Relaxed structures from a DFT study of N on O's site in amorphous InGaZnO4 of low density (4.75 g/cm³)

They can include metastable forms and reference structures, such as a clean host or a free molecule. Learned potentials proposed many of the starting structures, and made any amorphous part.

A periodic cell (Ga24In24NO95Zn24, charge -1), relaxed in HSE06:
168
Lattice="13.9184 0 0 0 13.9184 0 0 0 13.9184" pbc="T T T"
O 4.165 0.501 0.001
O 6.348 2.151 0.057
O 1.504 6.21 0.248
In 0.142 4.446 0.4
Ga 10.381 10.74 0.45
O 12.266 11.522 0.461
O 9.839 12.558 0.53
O 0.636 0.25 0.623
O 5.851 11.784 0.613
O 13.311 8.662 0.652
In 0.312 10.503 0.782
In 6.043 0.095 0.937
O 9.028 2.634 0.911
O 11.55 0.725 0.978
O 6.622 5.072 1.166
O 10.474 7.185 1.261
O 12.937 2.947 1.389
In 7.115 10.419 1.412
Ga 13.276 1.16 1.571
Zn 7.312 3.229 1.607
O 4.636 7.741 1.726
In 10.858 2.836 1.765
In 0.593 7.347 1.82
O 13.421 5.637 1.936
O 7.437 8.466 1.881
Zn 9.768 0.018 1.955
O 2.51 12.415 1.957
O 7.789 0.259 2.078
O 1.93 9.043 2.162
O 10.416 10.099 2.204
Zn 11.667 6.029 2.375
Zn 12.034 11.483 2.441
In 6.399 6.664 2.474
O 13.903 11.118 2.739
In 9.327 7.999 2.767
O 10.656 4.49 2.913
Ga 3.611 8.731 2.855
O 7.871 11.512 3.048
O 5.379 13.31 3.007
Ga 3.949 12.197 3.065
O 10.738 12.592 3.247
O 13.546 0.593 3.279
O 4.564 10.397 3.333
O 10.407 1.429 3.396
O 7.194 2.998 3.488
O 8.262 6.291 3.538
In 0.907 12.888 3.519
Ga 7.183 13.185 3.49
Ga 9.568 11.057 3.702
O 13.805 7.947 3.752
Zn 0.773 9.606 3.75
O 5.499 5.66 4.081
O 10.881 6.904 4.074
Ga 9.756 5.367 4.237
O 9.104 9.306 4.322
In 11.832 0.028 4.466
In 8.755 2.083 4.504
O 3.552 8.014 4.541
O 2.783 12.644 4.52
Zn 12.186 8.1 4.726
O 7.854 0.098 4.978
In 6.972 4.454 4.972
Ga 5.341 9.976 5.009
O 13.395 12.614 5.072
O 6.352 8.437 5.242
N 9.12 4.13 5.461
O 1.357 10.22 5.486
O 9.906 11.5 5.473
Ga 7.95 9.293 5.718
O 6.859 10.891 5.655
In 5.104 6.791 5.751
O 12.104 9.585 5.879
Ga 2.676 11.512 5.925
O 10.716 0.532 6.117
O 4.033 10.309 6.215
Zn 13.432 11.033 6.154
Zn 9.309 13.117 6.241
O 7.275 2.48 6.276
In 2.597 8.631 6.304
O 6.455 5.536 6.747
Ga 10.612 10.274 6.663
In 6.693 0.659 6.866
O 5.291 12.961 6.948
O 9.104 9.228 7.125
O 3.831 7.285 7.254
Ga 6.689 11.76 7.272
In 8.75 3.539 7.41
O 2.33 12.083 7.606
O 7.959 13.053 7.588
Zn 11.125 0.954 7.907
O 13.666 11.18 8.035
Zn 3.826 13.122 8.091
O 1.964 9.037 8.232
O 10.648 11.267 8.218
O 9.971 2.315 8.45
Zn 6.416 5.435 8.647
O 6.969 10.513 8.575
Ga 1.395 10.736 8.611
O 5.963 1.222 8.713
Zn 8.957 10.35 8.799
Zn 3.631 8.201 9.007
Zn 12.289 12.094 9.023
O 12.268 0.191 9.179
O 7.683 3.813 9.169
O 5.055 4.179 9.367
Ga 6.198 2.787 9.612
O 3.591 13.847 9.797
O 4.301 9.798 9.969
O 7.191 6.564 10.108
Ga 5.966 10.477 10.102
Zn 5.621 0.021 10.189
O 4.436 6.938 10.247
O 0.584 2.082 10.25
Zn 9.809 2.87 10.274
Zn 2.381 1.311 10.38
O 1.751 11.008 10.396
Ga 12.759 1.397 10.47
O 9.946 4.931 10.534
O 9.497 9.919 10.579
O 11.777 2.904 10.778
O 12.55 11.202 10.777
O 6.076 12.18 10.773
In 3.946 4.971 10.868
O 1.981 5.593 10.945
Zn 2.694 12.575 10.975
Ga 8.412 5.674 11.13
Ga 5.92 7.515 11.101
O 3.119 2.892 11.217
O 5.919 1.783 11.252
O 6.654 9.209 11.325
Ga 10.891 10.842 11.307
In 1.101 3.762 11.364
In 11.691 4.834 11.643
Zn 3.229 9.995 11.615
Zn 0.253 10.594 11.571
O 8.926 2.04 11.823
O 13.909 8.62 11.855
O 10.287 12.483 11.872
O 1.98 0.173 12.066
O 12.921 0.553 12.145
In 8.578 9.018 12.165
O 7.583 4.533 12.327
O 13.614 5.016 12.291
In 1.341 7.072 12.276
O 11.597 6.92 12.436
O 3.723 11.751 12.443
Ga 7.337 1.526 12.477
O 8.796 7.017 12.49
O 2.931 8.404 12.622
Zn 5.609 12.117 12.651
In 4.414 2.299 12.84
O 4.644 4.382 12.786
Ga 0.609 1.072 12.9
O 5.736 6.949 12.863
Ga 12.431 8.432 12.944
O 10.962 9.66 12.873
Zn 8.648 12.544 12.92
O 7.12 13.648 12.921
Zn 9.108 3.494 13.138
O 1.155 11.399 13.169
O 1.069 2.827 13.261
Ga 6.2 5.204 13.339
In 11.625 13.289 13.309
O 10.614 4.651 13.475
Ga 10.209 6.456 13.57
O 8.508 10.437 13.68
Zn 4.186 7.687 13.809
In 2.561 12.941 13.852
